Relaxed crystal structures

Be2W3O8 (P63mc), relaxed in r2SCAN:
{"group": "P6_3mc", "cell": {"a": 5.723, "c": 9.474}, "sites": [["Be", "2a", 0, 0, 0.445], ["Be", "2b", "1/3", "2/3", 0.0605], ["W", "6c", 0.8158, 0.1842, 0.2369], ["O", "2b", "1/3", "2/3", 0.8903], ["O", "2a", 0, 0, 0.1159], ["O", "6c", 0.1449, 0.8551, 0.3586], ["O", "6c", 0.489, 0.511, 0.1183]]}

WBO4 (Amm2), relaxed in r2SCAN:
{"group": "Amm2", "cell": {"a": 5.782, "b": 5.29, "c": 7.585}, "sites": [["W", "4c", 0.2321, 0, 0], ["B", "2a", 0, 0, 0.3507], ["B", "2b", 0.5, 0, 0.6461], ["O", "4c", 0.2031, 0, 0.2439], ["O", "4c", 0.2984, 0, 0.7598], ["O", "4d", 0, 0.2237, 0.4671], ["O", "4e", 0.5, 0.2425, 0.5364]]}

MgW2O6 (P42/mnm), relaxed in r2SCAN:
{"group": "P4_2/mnm", "cell": {"a": 4.715, "c": 8.801}, "sites": [["Mg", "2a", 0, 0, 0], ["W", "4e", 0, 0, 0.3511], ["O", "4f", 0.2836, 0.2836, 0], ["O", "8j", 0.2799, 0.2799, 0.322]]}
